Relaxed structures from a DFT study of an O vacancy holding one H in amorphous Ga-Zn oxide (Ga:Zn = 1:1)

They can include metastable forms and reference structures, such as a clean host or a free molecule. Learned potentials proposed many of the starting structures, and made any amorphous part.

A periodic cell (Ga36HO89Zn36, charge -1), relaxed in HSE06:
162
Lattice="12.65 0 0 0 12.65 0 0 0 12.65" pbc="T T T"
O 5.395 3.46 0.147
O 7.961 7.268 0.064
O 10.245 9.327 0.33
O 7.205 9.985 0.262
Zn 10.679 0.098 0.44
O 5.66 0.495 0.532
O 11.233 6.664 0.674
Ga 6.529 8.278 0.676
Ga 3.969 12.326 0.745
Ga 9.361 3.155 0.899
Ga 3.925 4.269 0.907
O 4.289 10.516 0.932
Zn 9.616 7.628 1.034
Zn 7.034 11.82 0.999
O 10.712 1.913 1.099
O 2.598 2.979 1.112
Ga 6.17 2.17 1.189
Zn 2.565 9.484 1.185
O 1.08 5.798 1.296
Zn 11.754 9.909 1.266
O 0.952 10.638 1.267
O 7.901 2.389 1.809
O 10.098 4.562 1.895
O 3.928 5.769 1.919
Ga 11.939 5.481 1.955
O 11.341 11.828 2.057
H 7.509 5.456 2.208
O 0.65 1.152 2.318
O 3.347 0.259 2.378
Ga 2.409 1.813 2.513
Ga 11.747 2.2 2.546
Ga 2.289 6.404 2.501
O 6.144 8.142 2.47
Ga 0.508 11.976 2.459
O 5.169 2.428 2.748
O 2.324 8.244 2.65
O 12.477 3.853 2.814
Ga 8.866 5.494 2.945
O 6.424 11.888 2.926
O 9.29 7.367 2.958
Zn 5.517 6.257 3.102
O 11.729 9.266 3.14
Zn 5.305 10.043 3.16
Zn 5.061 0.55 3.381
O 8.791 10.14 3.539
Zn 10.428 11.009 3.527
O 11.877 6.417 3.643
Zn 8.356 1.954 3.747
Zn 0.934 9.296 3.771
Ga 5.799 3.877 3.855
Ga 10.798 7.892 3.911
Zn 7.734 8.511 3.868
O 10.708 2.198 4.109
O 1.011 11.275 4.078
O 9.009 0.207 4.168
O 2.308 2.454 4.207
O 2.061 5.621 4.173
O 3.718 10.203 4.249
Zn 1.097 3.904 4.284
Ga 7.7 11.438 4.31
O 9.296 4.875 4.594
Zn 3.321 8.402 4.627
Zn 10.996 4.105 4.717
O 6.525 9.894 4.714
O 7.106 2.935 4.802
O 4.58 6.945 4.838
O 4.325 0.633 5.193
Zn 0.497 6.454 5.218
Ga 10.544 0.79 5.348
O 7.502 7.206 5.291
O 1.481 8.237 5.33
O 11.111 11.611 5.268
Zn 3.542 5.374 5.426
O 4.578 3.693 5.463
Ga 3.506 2.225 5.572
Zn 3.37 11.488 5.582
O 12.579 4.455 5.725
O 10.613 8.399 5.679
Ga 0.309 11.801 5.702
O 12.477 1 6.011
Zn 8.396 5.672 6.081
Ga 5.933 6.953 6.126
O 7.308 12.04 6.11
Zn 6.186 10.007 6.537
Zn 5.666 0.261 6.559
Zn 6.396 3.377 6.573
Zn 10.782 10.159 6.639
O 1.919 12.236 6.678
O 9.637 1.223 6.889
O 6.526 5.338 7.011
O 0.134 10.424 7.114
O 4.709 11.212 7.099
O 2.538 2.464 7.166
O 12.513 6.838 7.186
Ga 10.745 7.37 7.23
Zn 0.945 8.546 7.171
Ga 1.148 1.225 7.275
O 3.093 5.61 7.273
O 9.738 5.907 7.396
O 5.214 8.107 7.354
Ga 8.554 12.46 7.401
O 5.909 1.84 7.583
Zn 12.628 4.863 7.598
O 9.502 10.968 7.763
Zn 3.484 7.271 8.227
O 7.06 9.827 8.21
Ga 2.977 4.056 8.279
Zn 9.986 2.243 8.535
O 10.378 8.658 8.485
Ga 1.095 11.264 8.558
O 2.125 8.554 8.666
O 0.499 0.435 8.84
O 11.386 3.778 8.822
Ga 8.745 9.555 8.849
O 8.549 3.505 8.906
O 1.304 4.245 8.925
Zn 5.983 5.363 8.881
Ga 4.447 11.123 8.897
O 7.882 0.278 9.066
Zn 9.809 4.993 9.069
Ga 6.032 8.498 9.103
Ga 6.319 1.21 9.25
O 4.548 4.081 9.199
O 2.725 11.58 9.333
O 4.948 6.921 9.607
O 7.709 8.052 9.815
O 5.102 12.618 9.769
O 10.449 1.002 9.933
O 4.908 9.71 9.947
O 0.383 10.323 9.994
Zn 11.291 9.458 10.09
Ga 0.031 3.736 10.151
Zn 3.313 0.488 10.345
Ga 12.148 0.736 10.424
Ga 1.445 8.613 10.437
O 7.052 5.279 10.533
O 9.44 10.347 10.453
Zn 9.114 12.421 10.479
O 6.343 2.471 10.574
Ga 7.827 3.58 10.589
O 9.886 6.214 10.607
O 3.224 2.324 10.75
Ga 4.686 3.378 10.942
O 12.335 7.986 10.852
Ga 8.139 6.703 10.97
O 2.392 7.077 11.017
O 0.323 2.235 11.12
Ga 4.163 6.693 11.261
O 12.581 5.066 11.374
Ga 11.464 6.52 11.512
Zn 4.286 9.67 11.745
O 9.052 3.432 11.843
O 3.652 4.964 11.81
O 2.302 9.614 11.823
O 12.118 12.237 11.833
Zn 1.157 11.242 11.885
Zn 1.594 5.723 12.085
O 2.594 0.059 12.214
Zn 1.936 2.03 12.166
Ga 8.898 10.257 12.237
O 5.024 7.902 12.335
O 8.854 12.119 12.506

A periodic cell (Ga36HO89Zn36, charge +1), relaxed in r2SCAN:
162
Lattice="12.65 0 0 0 12.65 0 0 0 12.65" pbc="T T T"
O 5.403 3.446 0.138
O 7.924 7.092 0.102
O 7.216 9.969 0.248
Zn 10.643 0.192 0.443
O 10.227 9.226 0.363
O 5.592 0.45 0.491
Ga 6.541 8.268 0.618
Ga 9.09 3.047 0.736
O 11.092 6.384 0.716
Ga 3.909 12.311 0.754
Ga 3.959 4.276 0.936
H 8.465 5.335 0.962
O 4.272 10.506 0.99
Zn 7.058 11.857 0.979
O 10.615 2.07 1.076
O 2.583 3.035 1.139
Zn 9.588 7.551 1.091
Ga 6.096 2.097 1.162
Zn 2.524 9.491 1.189
O 1.237 5.93 1.288
Zn 11.689 9.959 1.284
O 0.903 10.653 1.286
O 7.86 2.037 1.689
O 8.766 4.725 1.661
Ga 12.193 5.717 2.017
O 11.287 11.899 2.046
O 4.079 5.659 2.11
O 0.583 1.232 2.288
O 3.352 0.335 2.39
O 6.142 8.196 2.413
Ga 0.457 12.031 2.447
Ga 2.358 1.852 2.526
Ga 11.677 2.267 2.524
Ga 2.454 6.453 2.553
O 2.378 8.284 2.681
O 5.286 2.51 2.803
O 12.241 4.007 2.809
O 6.433 11.935 2.904
O 9.142 7.293 2.97
Zn 5.651 6.388 3.099
Zn 5.237 10.139 3.057
O 11.655 9.299 3.153
Zn 5.067 0.575 3.39
Ga 8.172 5.645 3.372
Zn 10.389 11.108 3.549
Zn 8.44 1.859 3.598
O 8.796 10.139 3.552
O 11.866 6.547 3.665
Zn 7.671 8.596 3.815
Zn 0.877 9.334 3.783
Ga 10.658 7.945 3.916
O 10.62 2.243 4.079
Ga 6.019 3.718 4.07
O 0.954 11.33 4.068
O 9.038 0.148 4.168
O 2.222 2.493 4.217
O 1.998 5.647 4.164
O 3.693 10.311 4.217
Zn 1.013 3.939 4.282
Ga 7.668 11.431 4.313
Zn 3.359 8.502 4.611
Zn 10.917 4.217 4.675
O 9.184 4.877 4.661
O 4.593 6.967 4.741
O 6.447 9.909 4.668
O 7.322 2.742 4.926
O 7.457 7.087 5.054
O 4.335 0.736 5.183
O 4.574 3.84 5.241
Zn 0.491 6.54 5.227
O 1.512 8.303 5.323
O 11.087 11.662 5.312
Ga 10.5 0.84 5.374
Zn 3.5 5.459 5.411
Ga 3.538 2.355 5.513
Zn 3.336 11.578 5.554
O 12.498 4.509 5.696
O 10.543 8.424 5.701
Ga 0.285 11.873 5.711
O 12.383 1.084 6.078
Ga 5.923 7.023 6.083
O 7.28 12.015 6.114
Zn 8.342 5.679 6.235
Zn 6.113 10.033 6.51
Zn 5.636 0.296 6.556
Zn 10.779 10.178 6.636
O 1.902 12.343 6.621
O 9.421 1.335 6.857
Zn 7.642 2.725 6.856
O 6.546 5.518 6.991
O 2.574 2.546 7.119
O 0.13 10.47 7.118
O 4.669 11.263 7.091
O 12.545 6.88 7.18
Ga 10.771 7.397 7.244
Zn 0.975 8.609 7.161
Ga 1.156 1.306 7.267
O 3.095 5.665 7.26
O 5.165 8.2 7.277
O 9.806 5.892 7.396
Ga 8.497 12.403 7.44
O 6.109 1.807 7.592
Zn 12.608 4.887 7.572
O 9.553 10.998 7.813
O 7.107 9.77 8.131
Zn 3.469 7.338 8.208
Ga 2.968 4.107 8.259
Zn 10.115 2.212 8.531
O 10.39 8.643 8.533
O 8.513 3.436 8.635
Ga 1.036 11.284 8.589
O 2.123 8.626 8.673
O 0.511 0.486 8.844
O 11.366 3.767 8.846
Zn 5.929 5.343 8.763
O 1.272 4.238 8.879
Ga 8.764 9.556 8.874
Ga 4.377 11.113 8.887
O 7.866 0.193 9.128
Zn 9.821 4.987 9.064
Ga 6.04 8.514 9.076
O 4.501 4.13 9.238
Ga 6.284 1.111 9.281
O 2.668 11.583 9.346
O 4.972 6.941 9.544
O 5.022 12.595 9.8
O 10.462 0.97 9.905
O 7.702 8.117 9.902
O 4.901 9.714 9.934
O 0.349 10.333 10.041
Ga 0.051 3.735 10.157
Zn 11.282 9.431 10.154
Zn 3.232 0.494 10.358
Ga 12.162 0.743 10.441
Ga 7.789 3.533 10.389
O 7.108 5.255 10.374
O 6.314 2.45 10.535
Ga 1.441 8.63 10.451
O 9.472 10.341 10.485
Zn 9.145 12.391 10.503
O 9.893 6.167 10.62
O 3.192 2.331 10.784
Ga 4.668 3.368 10.939
Ga 8.137 6.685 10.936
O 2.409 7.08 10.931
O 12.334 7.989 10.972
O 0.304 2.248 11.159
Ga 4.182 6.713 11.197
O 12.636 5.066 11.387
Ga 11.472 6.477 11.542
O 9.034 3.305 11.637
Zn 4.285 9.683 11.748
O 2.301 9.628 11.845
O 3.662 5.012 11.865
Zn 1.104 11.238 11.905
O 12.076 12.266 11.87
Zn 1.666 5.717 12.034
O 2.522 0.062 12.244
Zn 1.912 2.048 12.209
O 5.013 7.904 12.314
Ga 8.922 10.235 12.263
O 8.859 12.108 12.533

A periodic cell (Ga36HO89Zn36, charge +1), relaxed in HSE06:
162
Lattice="12.65 0 0 0 12.65 0 0 0 12.65" pbc="T T T"
O 5.394 3.439 0.135
O 7.915 7.091 0.096
O 7.224 9.968 0.244
Zn 10.649 0.196 0.444
O 10.219 9.22 0.371
O 5.598 0.454 0.502
Ga 6.543 8.274 0.61
Ga 9.094 3.057 0.74
O 11.094 6.375 0.711
Ga 3.914 12.318 0.753
Ga 3.956 4.274 0.93
H 8.425 5.332 0.97
O 4.263 10.518 0.972
Zn 7.055 11.849 0.976
O 10.613 2.077 1.085
O 2.584 3.032 1.137
Zn 9.583 7.534 1.087
Ga 6.103 2.103 1.158
Zn 2.524 9.507 1.194
O 1.231 5.926 1.294
Zn 11.678 9.954 1.298
O 0.895 10.658 1.289
O 7.864 2.047 1.685
O 8.748 4.73 1.661
Ga 12.189 5.717 2.017
O 11.281 11.894 2.047
O 4.065 5.656 2.103
O 0.578 1.227 2.297
O 3.358 0.349 2.38
O 6.148 8.209 2.403
Ga 0.444 12.027 2.45
Ga 2.35 1.852 2.521
Ga 11.678 2.267 2.526
Ga 2.446 6.453 2.552
O 2.37 8.28 2.676
O 5.31 2.513 2.8
O 12.232 4.008 2.807
O 6.436 11.933 2.913
O 9.145 7.288 2.974
Zn 5.621 6.417 3.091
Zn 5.25 10.143 3.08
O 11.647 9.296 3.159
Zn 5.069 0.586 3.383
Ga 8.176 5.644 3.387
Zn 8.434 1.845 3.595
O 8.799 10.14 3.569
Zn 10.386 11.114 3.56
O 11.869 6.558 3.655
Zn 7.671 8.599 3.814
Zn 0.867 9.335 3.784
Ga 10.655 7.943 3.918
O 10.635 2.23 4.085
Ga 6.033 3.718 4.071
O 0.938 11.33 4.067
O 9.04 0.146 4.181
O 2.224 2.505 4.204
O 2.001 5.652 4.165
O 3.699 10.305 4.224
Zn 1.011 3.951 4.273
Ga 7.67 11.427 4.321
Zn 3.337 8.5 4.611
Zn 10.914 4.195 4.678
O 9.192 4.886 4.672
O 4.588 6.975 4.749
O 6.458 9.911 4.683
O 7.336 2.749 4.923
O 7.446 7.083 5.042
O 4.342 0.744 5.18
O 4.575 3.833 5.223
Zn 0.484 6.541 5.222
O 1.498 8.307 5.325
O 11.09 11.666 5.32
Ga 10.503 0.836 5.382
Zn 3.509 5.454 5.407
Ga 3.534 2.356 5.5
Zn 3.348 11.582 5.554
O 12.496 4.51 5.691
O 10.541 8.423 5.7
Ga 0.285 11.876 5.714
O 12.384 1.078 6.091
Ga 5.921 7.023 6.081
O 7.286 12.02 6.117
Zn 8.338 5.696 6.236
Zn 6.117 10.034 6.523
Zn 5.638 0.295 6.553
Zn 10.781 10.182 6.643
O 1.903 12.348 6.602
O 9.425 1.325 6.863
Zn 7.649 2.692 6.855
O 6.541 5.53 6.992
O 2.575 2.542 7.108
O 0.137 10.479 7.125
O 4.674 11.265 7.094
O 12.531 6.88 7.174
Ga 10.764 7.401 7.241
Zn 0.965 8.606 7.165
Ga 1.165 1.296 7.264
O 3.105 5.659 7.257
O 5.177 8.196 7.283
O 9.784 5.916 7.412
Ga 8.496 12.398 7.447
O 6.119 1.791 7.602
Zn 12.607 4.888 7.564
O 9.546 10.994 7.816
O 7.114 9.762 8.138
Ga 2.97 4.103 8.249
Zn 3.475 7.332 8.214
Zn 10.116 2.213 8.541
O 10.389 8.65 8.524
O 8.518 3.429 8.646
Ga 1.028 11.285 8.601
O 2.109 8.6 8.678
O 0.519 0.485 8.843
O 11.369 3.776 8.844
Zn 5.923 5.343 8.764
O 1.274 4.23 8.864
Ga 8.766 9.553 8.88
Ga 4.377 11.113 8.884
O 7.869 0.189 9.132
Zn 9.817 4.986 9.062
Ga 6.042 8.515 9.08
O 4.494 4.129 9.237
Ga 6.291 1.105 9.29
O 2.67 11.587 9.325
O 4.973 6.943 9.553
O 5.028 12.589 9.795
O 10.472 0.962 9.901
O 7.701 8.113 9.901
O 4.9 9.715 9.926
O 0.349 10.329 10.042
Ga 0.056 3.745 10.145
Zn 11.285 9.42 10.145
Zn 3.247 0.487 10.361
Ga 12.169 0.753 10.438
Ga 7.787 3.532 10.391
O 7.119 5.253 10.365
O 6.311 2.454 10.528
Ga 1.437 8.625 10.455
O 9.473 10.33 10.487
Zn 9.155 12.381 10.497
O 9.89 6.166 10.624
O 3.2 2.326 10.779
Ga 4.666 3.367 10.934
Ga 8.136 6.683 10.933
O 2.416 7.089 10.951
O 12.333 7.98 10.97
O 0.31 2.259 11.141
Ga 4.184 6.714 11.201
O 12.643 5.075 11.371
Ga 11.469 6.471 11.538
O 9.019 3.301 11.646
Zn 4.272 9.676 11.739
O 2.292 9.626 11.843
O 3.669 5.015 11.866
Zn 1.108 11.242 11.913
O 12.09 12.285 11.868
Zn 1.663 5.726 12.04
O 2.534 0.066 12.239
Zn 1.919 2.049 12.196
O 5.018 7.907 12.311
Ga 8.928 10.234 12.264
O 8.871 12.101 12.529

A periodic cell (Ga36HO89Zn36, charge +1), relaxed in r2SCAN:
162
Lattice="12.65 0 0 0 12.65 0 0 0 12.65" pbc="T T T"
O 5.325 3.389 0.006
O 7.871 7.17 0.14
O 7.197 9.993 0.21
Zn 10.614 0.236 0.441
O 5.582 0.4 0.428
O 10.193 9.159 0.406
Ga 6.496 8.32 0.614
Ga 3.8 4.135 0.682
Ga 3.906 12.253 0.662
O 11.063 6.362 0.779
O 4.275 10.466 0.855
O 2.469 2.941 1.012
Ga 9.077 3.256 0.976
Zn 7.053 11.838 0.973
Ga 6.047 2.065 1.06
O 10.56 2.091 1.092
Zn 9.507 7.44 1.143
Zn 2.557 9.492 1.144
O 1.188 5.999 1.179
Zn 11.701 9.917 1.232
O 0.919 10.628 1.229
O 7.764 2.085 1.647
O 3.86 5.593 1.825
Ga 12.184 5.648 2.007
O 11.308 11.858 1.988
O 0.582 1.191 2.235
O 3.292 0.222 2.3
Ga 2.361 1.778 2.435
O 9.134 4.448 2.396
O 6.182 8.223 2.433
Ga 0.472 11.999 2.397
Ga 11.704 2.275 2.466
H 4.502 5.305 2.539
Ga 2.323 6.505 2.502
O 5.07 2.427 2.638
O 12.41 3.961 2.742
O 2.443 8.304 2.663
O 6.39 11.861 2.915
O 9.374 7.297 3.106
O 11.791 9.327 3.152
Zn 5.386 10.026 3.209
Zn 5 0.503 3.304
Zn 5.91 6.452 3.267
O 8.805 10.236 3.305
Zn 10.477 11.018 3.501
Zn 8.334 1.979 3.581
Ga 5.775 3.879 3.652
O 12.052 6.535 3.656
Zn 7.879 8.573 3.731
Ga 8.791 5.564 3.779
Zn 1.032 9.351 3.765
Ga 10.904 7.954 3.958
O 1.034 11.332 4.027
O 9.005 0.278 4.116
O 10.776 2.216 4.087
O 2.278 2.451 4.12
O 2.143 5.627 4.113
Zn 1.124 3.937 4.184
Ga 7.745 11.469 4.247
O 3.794 10.197 4.266
O 7.185 3.138 4.61
O 7.416 6.665 4.609
Zn 3.444 8.404 4.714
O 6.708 9.795 4.725
Zn 11.117 3.921 4.935
O 4.7 6.917 4.88
O 4.332 0.648 5.131
O 11.097 11.629 5.244
Ga 10.522 0.804 5.305
O 4.588 3.72 5.289
O 9.57 4.91 5.288
Zn 0.585 6.456 5.255
O 1.56 8.238 5.316
Ga 3.492 2.237 5.474
Zn 3.565 5.427 5.461
Zn 3.368 11.485 5.57
O 0.106 4.462 5.742
O 10.551 8.448 5.701
Ga 0.31 11.844 5.655
O 12.46 1.034 6.007
Ga 6.216 6.769 6.042
O 7.35 12.034 6.059
Zn 6.32 3.262 6.372
Zn 5.659 0.178 6.494
Zn 6.363 9.971 6.563
O 1.936 12.269 6.628
Zn 10.801 10.204 6.696
O 9.61 1.322 6.829
Zn 8.566 4.825 6.93
O 6.598 5.168 6.976
O 4.756 11.127 7.02
O 2.561 2.476 7.097
Zn 0.888 8.589 7.103
O 0.143 10.462 7.07
O 12.444 6.854 7.158
O 5.861 8.056 7.224
Ga 1.153 1.239 7.252
O 3.029 5.591 7.28
Ga 10.666 7.416 7.261
Ga 8.566 12.518 7.371
O 5.918 1.795 7.471
Zn 0.089 4.93 7.616
O 9.474 6.221 7.817
O 9.557 11.077 7.803
Ga 2.978 3.985 8.243
O 7.084 10.056 8.357
Zn 10.029 2.274 8.493
Zn 3.139 7.073 8.524
O 10.442 8.787 8.492
Ga 1.109 11.264 8.527
O 2.031 8.613 8.612
O 0.526 0.447 8.835
O 8.649 3.673 8.776
O 11.42 3.842 8.799
Zn 5.961 5.397 8.805
Ga 4.496 11.084 8.827
Ga 8.786 9.668 8.911
O 7.949 0.372 9.043
O 1.348 4.269 8.968
O 4.575 4.061 9.109
Ga 6.124 8.52 9.059
Ga 6.334 1.187 9.161
Zn 10.019 5.112 9.293
O 2.759 11.535 9.259
O 4.936 6.941 9.468
O 5.113 12.608 9.691
O 10.427 1.093 9.941
O 7.738 8.167 9.923
O 4.85 9.628 9.864
O 0.379 10.37 10.002
Ga 0.046 3.751 10.16
Zn 11.299 9.481 10.156
Zn 3.298 0.443 10.256
Ga 12.126 0.735 10.398
O 6.413 2.492 10.446
O 7.043 5.343 10.44
Ga 1.419 8.674 10.413
Ga 7.852 3.661 10.498
O 9.518 10.406 10.518
Zn 9.129 12.447 10.494
O 3.217 2.29 10.659
O 2.447 7.061 10.704
Ga 4.721 3.293 10.8
O 9.903 6.323 10.759
Ga 8.122 6.745 11.001
O 12.356 8.054 11.033
O 0.281 2.244 11.113
Ga 4.221 6.702 11.165
O 12.598 5.124 11.35
Ga 11.483 6.564 11.643
O 3.59 4.997 11.703
Zn 4.271 9.675 11.668
O 2.288 9.583 11.806
O 12.053 12.275 11.841
O 8.954 3.64 11.888
Zn 1.648 5.778 11.905
Zn 1.082 11.229 11.865
O 2.541 0.014 12.124
Zn 1.901 1.938 12.07
O 4.972 7.884 12.317
Ga 8.94 10.234 12.294
O 8.849 12.114 12.529

A periodic cell (Ga36HO89Zn36, charge +1), relaxed in HSE06:
162
Lattice="12.65 0 0 0 12.65 0 0 0 12.65" pbc="T T T"
O 5.321 3.382 -0.001
O 7.87 7.178 0.132
O 7.205 9.992 0.21
Zn 10.617 0.243 0.443
O 5.584 0.404 0.438
O 10.19 9.165 0.407
Ga 6.498 8.325 0.611
Ga 3.806 4.133 0.684
Ga 3.907 12.261 0.657
O 11.075 6.367 0.771
O 4.265 10.479 0.83
O 2.479 2.938 1.008
Ga 9.072 3.259 0.984
Zn 7.046 11.831 0.969
Ga 6.048 2.07 1.057
O 10.554 2.097 1.109
Zn 9.511 7.434 1.135
Zn 2.558 9.506 1.144
O 1.189 6.002 1.185
Zn 11.693 9.92 1.247
O 0.917 10.636 1.231
O 7.759 2.094 1.655
O 3.856 5.577 1.844
Ga 12.186 5.655 2.004
O 11.309 11.86 1.988
O 0.581 1.191 2.235
O 3.293 0.233 2.289
Ga 2.356 1.78 2.431
O 9.101 4.493 2.36
O 6.19 8.231 2.428
Ga 0.467 12.001 2.398
Ga 11.708 2.278 2.47
Ga 2.322 6.508 2.502
O 5.076 2.428 2.631
H 4.466 5.277 2.565
O 12.402 3.969 2.736
O 2.438 8.303 2.656
O 6.396 11.864 2.926
O 9.376 7.306 3.106
O 11.789 9.332 3.156
Zn 5.401 10.028 3.237
Zn 4.995 0.507 3.299
Zn 5.905 6.464 3.265
O 8.814 10.239 3.335
Zn 10.477 11.04 3.509
Zn 8.292 1.944 3.586
O 12.048 6.547 3.646
Ga 5.775 3.867 3.66
Zn 7.881 8.579 3.733
Ga 8.788 5.577 3.765
Zn 1.029 9.356 3.762
Ga 10.901 7.963 3.955
O 1.023 11.337 4.026
O 9.014 0.275 4.13
O 10.811 2.207 4.098
O 2.278 2.461 4.109
O 2.142 5.636 4.112
Zn 1.12 3.948 4.176
O 3.802 10.188 4.278
Ga 7.749 11.467 4.26
O 7.161 3.104 4.621
O 7.415 6.666 4.605
Zn 3.432 8.399 4.717
O 6.72 9.797 4.739
Zn 11.11 3.925 4.929
O 4.7 6.918 4.889
O 4.334 0.654 5.129
Zn 0.577 6.463 5.248
Ga 10.533 0.808 5.315
O 4.574 3.71 5.292
O 9.549 4.892 5.262
O 1.554 8.244 5.313
O 11.107 11.639 5.251
Ga 3.479 2.231 5.468
Zn 3.567 5.425 5.46
Zn 3.383 11.486 5.577
O 0.099 4.469 5.731
O 10.559 8.45 5.699
Ga 0.317 11.851 5.658
O 12.467 1.029 6.027
Ga 6.217 6.766 6.038
O 7.355 12.043 6.061
Zn 6.293 3.26 6.379
Zn 5.663 0.183 6.491
Zn 6.361 9.967 6.575
O 1.94 12.273 6.614
Zn 10.807 10.213 6.695
O 9.619 1.311 6.837
Zn 8.561 4.849 6.914
O 6.596 5.168 6.974
O 4.765 11.131 7.026
O 2.559 2.47 7.095
Zn 0.89 8.592 7.102
O 0.152 10.472 7.076
O 12.445 6.858 7.152
O 5.884 8.045 7.228
Ga 1.163 1.226 7.26
O 3.038 5.587 7.283
Ga 10.676 7.425 7.256
Ga 8.569 12.514 7.374
O 5.918 1.788 7.483
Zn 0.082 4.928 7.606
O 9.505 6.212 7.799
O 9.548 11.068 7.797
Ga 2.977 3.983 8.236
O 7.089 10.048 8.363
Zn 10.027 2.275 8.501
Zn 3.136 7.063 8.541
O 10.438 8.786 8.487
Ga 1.102 11.26 8.542
O 2.019 8.596 8.62
O 0.534 0.442 8.84
O 8.651 3.672 8.786
O 11.424 3.848 8.799
Zn 5.955 5.395 8.81
Ga 4.497 11.082 8.827
Ga 8.787 9.665 8.911
O 7.947 0.364 9.042
O 1.348 4.266 8.953
O 4.563 4.067 9.118
Ga 6.129 8.519 9.06
Ga 6.336 1.179 9.165
O 2.76 11.536 9.24
Zn 10.012 5.109 9.285
O 4.937 6.943 9.476
O 5.117 12.601 9.692
O 10.434 1.081 9.932
O 7.741 8.155 9.915
O 4.854 9.628 9.855
O 0.376 10.365 10.008
Ga 0.052 3.759 10.15
Zn 11.299 9.47 10.148
Zn 3.308 0.436 10.258
Ga 12.13 0.744 10.397
O 6.41 2.494 10.436
O 7.051 5.339 10.438
Ga 1.412 8.666 10.414
Ga 7.849 3.658 10.499
O 9.515 10.396 10.516
Zn 9.132 12.442 10.489
O 3.225 2.286 10.656
O 2.454 7.063 10.712
Ga 4.722 3.287 10.796
O 9.898 6.306 10.765
Ga 8.122 6.743 10.999
O 12.351 8.04 11.019
O 0.288 2.252 11.096
Ga 4.223 6.704 11.169
O 12.607 5.126 11.34
Ga 11.482 6.554 11.635
O 3.595 5.008 11.72
Zn 4.257 9.665 11.656
O 2.277 9.574 11.803
O 12.062 12.292 11.84
O 8.936 3.608 11.893
Zn 1.651 5.782 11.91
Zn 1.084 11.232 11.87
O 2.548 0.018 12.117
Zn 1.905 1.944 12.061
O 4.978 7.884 12.316
Ga 8.943 10.236 12.291
O 8.857 12.11 12.524
